Relaxed structures: amorphous SiO2/HfO2 with an oxide layer of 75% Te and 25% Mo

Each slab has the added oxide between SiO2 below and HfO2 above. Learned potentials melted, quenched and relaxed it. DFT then relaxed only its middle, for up to 12 steps.

A slab (Hf24Mo2O114Si24Te6), relaxed in r2SCAN:
170
Lattice="10.5 0 0 0 10.5 0 0 0 30" pbc="T T F"
O 8.124 0.929 5.103
O 7.974 6.078 5.247
O 9.106 3.44 5.303
O 7.489 8.835 5.32
O 5.513 0.102 5.416
O 0.269 1.223 5.375
Si 9.298 1.867 5.741
Si 7.098 10.354 5.764
O 2.879 0.58 5.915
O 4.642 2.486 6.007
Si 8.251 4.642 6.025
O 5.643 7.14 6.04
Si 7.268 7.373 6
O 6.774 4.021 6.225
O 1.047 9.253 6.179
Si 1.318 0.357 6.295
Si 4.408 0.924 6.299
O 4.247 4.987 6.262
O 2.831 7.26 6.359
Si 5.257 3.793 6.694
Si 4.265 6.544 6.682
Si 1.547 7.996 7.085
O 7.22 0.104 7.376
O 9.171 1.807 7.361
O 9.016 5.047 7.414
O 0.276 7.023 7.368
O 8.074 7.434 7.434
O 1.049 0.831 7.832
O 4.71 0.629 7.889
Si 9.333 6.546 7.988
O 5.75 8.758 8.193
O 5.366 3.629 8.306
O 4.401 6.579 8.304
Si 6.03 10.327 8.43
Si 10.263 1.562 8.513
O 2.059 8.61 8.493
O 2.837 3.448 8.866
O 0.218 2.996 9.174
Si 5.144 7.651 9.236
Si 4.32 3.572 9.518
O 9.456 6.597 9.596
O 9.67 0.595 9.679
Si 1.665 3.008 9.896
O 6.409 0.147 9.955
Si 2.377 8.327 10.037
O 6.294 7.153 10.248
O 3.968 8.164 10.227
O 1.908 1.461 10.263
O 4.598 2.251 10.426
O 1.41 7.11 10.483
O 4.221 4.806 10.6
Si 10.318 7.234 10.824
O 9.843 8.789 10.978
O 2.046 9.503 11.051
Si 9.677 10.392 11.145
O 1.871 3.867 11.265
Si 1.897 0.507 11.547
Si 6.671 0.028 11.553
O 8.251 0.228 11.849
Si 3.267 4.471 11.908
Si 6.31 7.473 11.85
Si 4.442 1.91 12.013
O 0.351 0.532 12.105
O 6.19 9.086 12.079
O 10.15 6.415 12.201
O 3.227 0.895 12.373
O 5.859 1.182 12.38
O 7.726 7.007 12.414
O 4.118 3.329 12.729
O 5.168 6.712 12.667
O 8.521 4.493 12.875
O 2.786 5.651 12.881
Si 8.854 6.09 13.12
Te 3.565 7.176 13.731
Te 8.151 3.001 13.983
O 1.917 2.4 14.498
O 2.316 9.833 14.611
O 8.938 6.46 14.68
O 1.629 7.292 14.813
O 9.828 9.035 14.761
O 9.716 3.198 15.02
O 6.833 3.744 15.013
O 4.312 6.397 15.206
Te 8.163 8.29 15.345
Mo 1.128 8.909 15.409
Mo 0.773 2.333 15.734
O 7.666 10.325 15.789
O 0.467 0.666 16.059
Te 6.905 4.79 16.965
Te 6.477 0.367 17.131
O 1.472 3.185 17.147
O 8.546 7.953 17.097
O 1.441 8.768 17.122
O 5.115 4.017 17.221
Te 3.624 5.655 17.247
O 8.112 3.406 17.307
O 5.372 9.38 17.29
O 5.159 6.581 17.714
O 2.981 7.091 18.69
O 7.447 10.31 18.68
O 3.293 2.045 19.04
O 10.2 2.003 18.998
O 3.268 4.591 18.955
O 6.907 4.846 18.99
O 10.3 7.229 19.004
Hf 4.809 8.319 19.026
O 6.659 2.2 19.139
O 10.273 4.481 19.111
O 3.184 9.635 19.111
O 10.284 9.767 19.059
Hf 8.649 8.447 19.218
Hf 1.41 3.117 19.282
O 6.756 7.736 19.307
Hf 1.41 8.506 19.29
Hf 8.57 3.234 19.373
Hf 4.928 3.172 19.45
Hf 3.262 0.568 20.526
Hf 10.223 0.604 20.548
Hf 10.262 5.871 20.545
Hf 6.781 0.652 20.584
Hf 3.15 5.877 20.607
Hf 6.748 6.107 20.599
O 1.492 1.698 20.743
O 4.82 6.995 20.661
O 5.165 9.709 20.737
O 8.503 1.766 20.841
O 1.529 7.031 20.815
O 8.568 7.017 20.781
O 4.973 1.729 20.903
O 1.573 4.42 20.963
O 5.006 4.48 20.977
O 8.467 4.501 21.005
O 1.477 9.706 21.01
O 8.458 9.707 20.961
O 3.257 0.342 22.655
O 6.757 0.343 22.657
O 10.257 0.335 22.659
O 3.258 5.594 22.66
O 6.756 5.595 22.663
O 10.261 5.585 22.663
O 10.258 8.309 22.844
O 3.258 3.068 22.856
O 6.761 3.069 22.851
O 10.259 3.059 22.853
O 3.259 8.316 22.858
O 6.757 8.316 22.856
Hf 1.508 4.181 23.145
Hf 5.009 4.185 23.141
Hf 8.511 4.183 23.144
Hf 1.506 9.43 23.137
Hf 5.007 9.433 23.143
Hf 8.508 9.432 23.138
Hf 3.257 1.595 24.241
Hf 6.758 1.599 24.24
Hf 10.257 1.592 24.244
Hf 3.257 6.845 24.247
Hf 6.757 6.848 24.247
Hf 10.258 6.847 24.242
O 1.506 0.3 24.609
O 5.005 0.305 24.612
O 8.507 0.302 24.611
O 1.51 5.552 24.617
O 5.006 5.554 24.615
O 8.508 5.554 24.616
O 1.506 2.741 24.673
O 5.01 2.745 24.666
O 8.508 2.744 24.67
O 1.502 7.994 24.668
O 5.008 7.996 24.675
O 8.511 7.996 24.667

A slab (Hf24Mo2O114Si24Te6), relaxed in r2SCAN:
170
Lattice="10.5 0 0 0 10.5 0 0 0 30" pbc="T T F"
O 4.651 5.591 5.237
O 7.371 4.934 5.265
O 1.428 1.684 5.512
O 9.384 2.866 5.507
O 2.756 3.813 5.473
O 6.246 7.569 5.452
O 9.777 0.232 5.776
Si 6.162 5.963 5.754
O 4.251 1.66 5.939
Si 10.389 1.69 6.08
O 6.855 2.518 6.117
Si 8.045 3.649 6.093
Si 3.29 5.213 6.056
O 2.093 6.323 6.068
O 6.211 10.37 6.078
Si 2.782 2.344 6.161
O 8.3 8.687 6.225
O 0.492 8.458 6.415
Si 6.706 8.83 6.398
Si 5.757 1.38 6.552
Si 9.676 9.382 6.66
Si 1.117 7.121 7.106
O 6.214 5.723 7.359
O 8.59 4.231 7.533
O 3.717 4.89 7.586
O 10.267 6.33 7.592
O 10.495 1.789 7.712
O 2.528 2.356 7.78
O 6.161 8.542 7.894
O 5.701 1.542 8.165
O 9.468 9.701 8.231
O 0.676 4.146 8.397
Si 9.78 4.975 8.358
Si 5.046 5.304 8.391
O 2.06 7.514 8.378
Si 1.121 2.605 8.554
O 5.335 3.907 9.113
Si 6.281 7.812 9.324
O 5.226 6.562 9.4
O 7.919 7.685 9.443
Si 5.508 2.373 9.524
Si 9.068 8.832 9.57
O 1.855 9.895 9.654
Si 1.561 8.275 9.775
O 9.313 5.21 9.882
O 10.458 8.106 9.997
O 1.288 2.034 10.05
O 4.303 1.542 10.249
O 5.802 8.721 10.551
Si 1.531 0.569 10.723
O 6.624 2.469 10.732
O 8.522 9.903 10.689
O 2.274 7.745 11.12
Te 9.733 3.969 11.362
O 0.234 0.251 11.587
O 5.027 4.832 11.647
Si 4.218 1.058 11.801
O 2.652 0.614 11.898
O 0.709 5.035 11.876
Si 9.232 10.422 12.046
Si 5.566 8.822 12.141
O 5.154 10.375 12.323
Te 5.995 3.52 12.356
O 8.526 4.893 12.44
O 4.38 7.86 12.639
O 4.502 2.333 12.729
Si 2.796 7.608 12.659
O 8.626 1.213 12.832
O 6.884 8.477 12.988
O 0.066 2.875 13.119
O 9.367 9.254 13.147
Te 1.962 4.347 13.331
O 2.432 6.19 13.326
O 2.13 8.667 13.724
Si 9.393 2.132 13.992
O 8.811 6.954 14.048
Si 8.186 8.463 13.955
O 4.031 4.337 14.315
Te 1.542 10.389 14.299
Mo 8.249 5.213 14.437
O 6.555 5.418 14.361
O 8.388 3.308 14.474
O 3.179 0.669 14.751
O 1.218 4.471 15.064
O 9.956 1.309 15.246
O 7.93 9.083 15.391
O 4.815 6.665 15.717
Mo 4.726 4.958 15.772
O 6.697 1.231 16.109
O 8.805 5.327 16.094
O 1.335 10.081 16.185
O 6.139 3.86 16.28
O 4.829 9.649 16.414
Hf 3.382 0.563 16.804
O 3.4 4.592 16.95
O 1.87 2.079 17.016
Si 6.167 2.402 17.033
Hf 7.012 9.939 17.015
Hf 1.29 4.058 17.119
Hf 0.007 1.054 17.263
O 4.568 2.181 17.441
O 0.647 5.969 17.627
Te 9.528 6.897 17.582
O 6.438 8.044 17.65
O 10.053 3.08 17.74
Te 4.534 8.112 17.747
O 8.773 0.048 18.001
O 3.155 9.703 18.312
O 7.05 2.68 18.358
O 5.923 0.05 18.614
O 8.682 5.569 18.672
O 5.452 5.04 18.836
O 0.751 0.233 18.895
O 2.118 4.182 19.046
Hf 4.105 3.66 19.071
Hf 8.534 3.526 19.232
O 9.654 7.814 19.271
O 4.702 7.704 19.66
O 1.904 7.534 19.905
Hf 1.979 9.492 20.038
Hf 9.163 0.086 20.135
O 9.236 2.014 20.174
O 4.696 2.215 20.204
Hf 5.432 0.411 20.443
Hf 1.917 5.692 20.452
Hf 5.652 6.178 20.465
Hf 8.859 6.431 20.628
O 7.558 4.697 20.779
O 7.205 7.343 20.802
O 3.818 4.935 20.88
O 0.1 5.067 20.875
O 7.343 10.201 20.916
O 0.203 9.663 21.041
O 3.733 9.945 20.956
O 2.036 0.684 22.613
O 5.531 0.682 22.607
O 9.04 0.685 22.605
O 2.037 5.932 22.609
O 5.534 5.933 22.609
O 9.037 5.936 22.607
O 2.035 3.41 22.803
O 5.532 3.412 22.798
O 9.033 3.414 22.8
O 2.037 8.659 22.801
O 5.533 8.661 22.805
O 9.036 8.665 22.801
Hf 0.283 4.53 23.093
Hf 3.783 4.531 23.094
Hf 7.283 4.53 23.093
Hf 0.287 9.781 23.094
Hf 3.784 9.78 23.098
Hf 7.284 9.779 23.092
Hf 2.034 1.946 24.195
Hf 5.532 1.945 24.188
Hf 9.034 1.944 24.188
Hf 2.034 7.195 24.192
Hf 5.534 7.194 24.193
Hf 9.035 7.197 24.189
O 0.284 0.656 24.564
O 3.785 0.657 24.567
O 7.285 0.655 24.558
O 0.282 3.097 24.618
O 3.784 3.098 24.62
O 7.281 3.095 24.614
O 0.285 5.907 24.561
O 3.784 5.905 24.564
O 7.286 5.906 24.561
O 0.285 8.348 24.619
O 3.783 8.347 24.625
O 7.285 8.347 24.618

A slab (Hf24Mo2O114Si24Te6), relaxed in r2SCAN:
170
Lattice="10.5 0 0 0 10.5 0 0 0 31" pbc="T T F"
O 0.847 8.879 5.492
O 0.932 1.259 5.708
O 0.265 6.257 5.819
O 2.784 7.264 5.835
Si 1.23 7.497 6.263
Si 0.783 10.255 6.343
O 1.045 3.868 6.413
O 5.348 8.243 6.445
O 8.918 4.305 6.481
O 4.71 5.647 6.572
Si 10.377 4.962 6.726
Si 4.135 7.156 6.691
Si 1.398 2.364 6.837
O 9.794 10.191 6.94
O 8.168 1.87 7.063
O 2.973 2.084 7.139
O 4.761 0.127 7.229
O 6.418 3.913 7.26
Si 7.937 3.423 7.436
O 7.31 9.97 7.444
O 2.071 10.156 7.362
Si 5.804 9.42 7.513
Si 8.584 0.428 7.687
Si 3.33 0.616 7.768
Si 5.347 4.935 7.888
O 1.03 7.616 7.892
O 0.608 2.029 8.218
O 10.328 5.417 8.288
O 3.703 7.353 8.25
O 4.253 4.157 8.797
O 5.888 6.121 8.91
O 8.192 3.64 9.01
O 5.713 8.797 9.017
Si 0.256 6.779 9.057
O 9.165 0.664 9.209
Si 4.938 7.411 9.307
O 3.46 0.611 9.376
Si 10.448 1.527 9.584
O 9.49 7.541 9.78
O 1.37 6.639 10.222
O 1.05 0.627 10.336
Si 3.829 3.8 10.318
O 2.628 2.717 10.545
Si 2.587 1.108 10.61
O 10.052 2.696 10.583
Si 8.678 3.546 10.554
O 5.127 3.047 10.898
O 4.787 7.294 10.867
O 3.272 5.105 11.051
O 6.281 0.579 11.208
O 9.115 4.957 11.173
Si 9.128 8.16 11.268
O 7.617 8.75 11.375
O 7.596 2.838 11.523
O 10.164 9.371 11.55
Si 2.146 6.145 11.559
Si 6.158 2.126 11.705
O 2.761 0.363 12.035
Si 6.637 9.793 12.163
O 2.879 7.349 12.412
Si 4.541 7.577 12.44
O 0.986 5.467 12.469
Si 9.857 5.535 12.501
O 9.375 7.081 12.46
O 5.248 9.066 12.633
Mo 0.937 10.277 12.581
O 0.235 1.18 13.194
O 5.607 1.992 13.236
O 7.501 10.375 13.449
O 5.173 6.641 13.548
O 4.03 4.311 13.575
O 9.471 4.699 13.813
O 1.103 9.251 13.893
Te 3.979 2.589 14.204
O 6.903 4.297 14.34
O 8.635 2.347 14.774
Si 8.391 3.988 14.79
Te 7.335 0.959 15.069
Hf 5.34 5.292 15.075
O 7.244 6.597 15.538
O 4.853 3.086 15.724
Te 1.878 6.819 15.887
O 2.557 8.553 15.861
O 3.235 5.414 16.019
O 8.351 10.377 16.113
O 4.853 7.12 16.219
Te 5.999 8.603 16.203
O 8.722 4.528 16.316
O 9.707 7.118 16.799
Mo 8.266 6.248 16.995
O 4.745 9.719 17.002
O 5.886 4.92 17.285
O 7.011 7.898 17.715
O 2.16 6.964 17.753
O 1.154 0.269 17.947
Hf 4.232 5.977 17.957
Hf 2.945 9.033 17.955
Te 9.824 0.867 18.08
O 8.126 5.858 18.803
O 4.325 7.795 18.822
O 8.087 2.629 19.098
Hf 6.651 4.003 19.146
O 9.254 9.966 19.192
O 3.137 5.029 19.321
O 3.478 10.28 19.403
O 10.44 1.883 19.636
O 5.233 2.803 19.551
O 1.392 8.839 19.613
O 5.529 5.789 19.694
O 2.465 2.373 19.832
Hf 6.46 7.688 19.773
Te 1.528 4.077 19.939
O 0.379 6.216 19.934
O 6.168 9.529 20.071
Hf 1.581 0.485 20.169
Si 1.163 7.539 20.542
O 8.097 7.65 20.947
Hf 8.901 2.556 20.986
O 7.86 4.389 20.954
Hf 9.204 5.91 21.139
Hf 4.438 9.687 21.128
Hf 4.128 2.41 21.178
Hf 4.062 5.815 21.229
O 2.576 7.199 21.194
Hf 8.929 9.681 21.237
O 8.039 0.856 21.442
O 10.376 4.094 21.5
O 2.543 4.25 21.538
O 0.129 0.3 21.601
O 2.871 0.609 21.63
O 5.216 7.631 21.571
O 5.347 0.842 21.703
O 5.145 4.159 21.747
O 0.013 7.849 21.675
O 4.107 2.444 23.302
O 9.354 2.442 23.298
O 4.102 5.936 23.304
O 9.352 5.936 23.306
O 4.106 9.435 23.305
O 9.354 9.433 23.304
O 1.38 2.439 23.499
O 6.631 2.437 23.494
O 1.377 5.938 23.507
O 6.629 5.936 23.501
O 1.38 9.435 23.502
O 6.63 9.436 23.499
Hf 0.268 0.687 23.785
Hf 5.518 0.687 23.788
Hf 0.265 4.187 23.791
Hf 5.514 4.186 23.787
Hf 0.265 7.687 23.794
Hf 5.515 7.685 23.788
Hf 2.852 2.438 24.886
Hf 8.102 2.438 24.883
Hf 2.851 5.936 24.891
Hf 8.1 5.936 24.889
Hf 2.851 9.435 24.889
Hf 8.1 9.435 24.887
O 1.705 0.688 25.312
O 4.145 0.689 25.257
O 6.955 0.689 25.312
O 9.394 0.69 25.252
O 1.702 4.185 25.318
O 4.143 4.186 25.26
O 6.952 4.186 25.312
O 9.394 4.186 25.262
O 1.702 7.689 25.322
O 4.142 7.686 25.259
O 6.952 7.687 25.314
O 9.392 7.687 25.264
